Relaxed surfaces of ScPt3 (Pm-3m)

Miller indices refer to the conventional cell with roughly a = 4.0 Å. A slab's termination, or an adsorbate's site, needn't be the most stable one. Unless it was free, the lattice is the bulk crystal's, which may come from another functional.

A (111) slab with C added as an adsorbate (CPt36Sc12), relaxed in RPBE with the first 24 atoms held:
49
Lattice="8.5544 4.9389 0 0 9.8778 0 0 0 21.8846" pbc="T T F"
Pt 1.45 0.837 6.223
Sc 0 3.293 6.199
Pt 2.851 3.264 6.223
Sc 5.703 3.293 6.199
Pt 1.401 5.776 6.223
Pt 4.302 5.776 6.223
Pt 7.104 5.776 6.223
Pt 0 8.203 6.223
Sc 2.851 8.231 6.199
Pt 5.703 8.203 6.223
Pt 4.253 10.715 6.223
Pt 7.153 10.715 6.223
Pt 0 1.648 8.536
Sc 2.851 1.646 8.466
Pt 1.424 4.115 8.536
Pt 4.279 4.115 8.536
Pt 7.127 4.115 8.536
Sc 0 6.585 8.466
Pt 2.851 6.587 8.536
Sc 5.703 6.585 8.466
Pt 1.427 9.054 8.536
Pt 4.276 9.054 8.536
Pt 7.13 9.054 8.536
Pt 5.703 11.526 8.536
Pt 4.281 2.471 10.846
Pt 0 4.935 10.846
Pt 4.274 7.41 10.846
Sc 0 0 10.908
Pt 1.416 2.455 10.86
Sc 2.851 4.939 10.92
Pt 5.72 4.938 10.859
Pt 1.418 7.424 10.859
Pt 7.138 7.394 10.859
Pt 2.834 9.877 10.86
Sc 5.703 9.878 10.92
Pt 7.136 12.363 10.859
Pt 1.519 0.877 13.231
Sc 5.627 3.249 13.155
Pt 2.859 3.343 13.184
Sc 0 3.381 13.155
Pt 1.465 5.731 13.184
Pt 4.23 5.743 13.184
Pt 7.036 5.816 13.23
Pt 0 8.126 13.23
Sc 2.928 8.188 13.155
Pt 5.696 8.281 13.184
Pt 4.324 10.682 13.184
Pt 7.089 10.67 13.184
C 0 0.001 14.031

A (111) slab with CH3 added as an adsorbate (CH3Pt36Sc12), relaxed in RPBE with the first 24 atoms held:
52
Lattice="8.5544 4.9389 0 0 9.8778 0 0 0 21.8846" pbc="T T F"
Pt 1.45 0.837 6.223
Sc 0 3.293 6.199
Pt 2.851 3.264 6.223
Sc 5.703 3.293 6.199
Pt 1.401 5.776 6.223
Pt 4.302 5.776 6.223
Pt 7.104 5.776 6.223
Pt 0 8.203 6.223
Sc 2.851 8.231 6.199
Pt 5.703 8.203 6.223
Pt 4.253 10.715 6.223
Pt 7.153 10.715 6.223
Pt 0 1.648 8.536
Sc 2.851 1.646 8.466
Pt 1.424 4.115 8.536
Pt 4.279 4.115 8.536
Pt 7.127 4.115 8.536
Sc 0 6.585 8.466
Pt 2.851 6.587 8.536
Sc 5.703 6.585 8.466
Pt 1.427 9.054 8.536
Pt 4.276 9.054 8.536
Pt 7.13 9.054 8.536
Pt 5.703 11.526 8.536
Pt 4.261 2.469 10.846
Pt 0.008 4.922 10.845
Pt 5.691 4.942 10.843
Pt 1.425 7.407 10.847
Pt 4.264 7.424 10.846
Pt 7.119 7.409 10.846
Pt 7.123 12.344 10.836
Pt 1.389 2.418 10.903
Sc 2.846 4.932 10.918
Sc 8.548 4.937 10.935
Pt 2.823 9.882 10.857
Sc 5.7 9.88 10.914
Pt 7.136 5.755 13.148
Pt 8.5 13.194 13.131
Sc 0.005 3.298 13.178
Sc 5.69 3.307 13.166
Pt 2.869 3.351 13.164
Pt 1.453 5.762 13.16
Pt 4.243 5.781 13.159
Sc 2.849 8.262 13.186
Pt 5.705 8.271 13.163
Pt 4.342 10.711 13.151
Pt 7.122 10.675 13.154
Pt 1.472 10.709 13.308
C 1.644 10.03 15.313
H 2.171 9.073 15.503
H 0.66 9.936 15.785
H 2.232 10.816 15.808
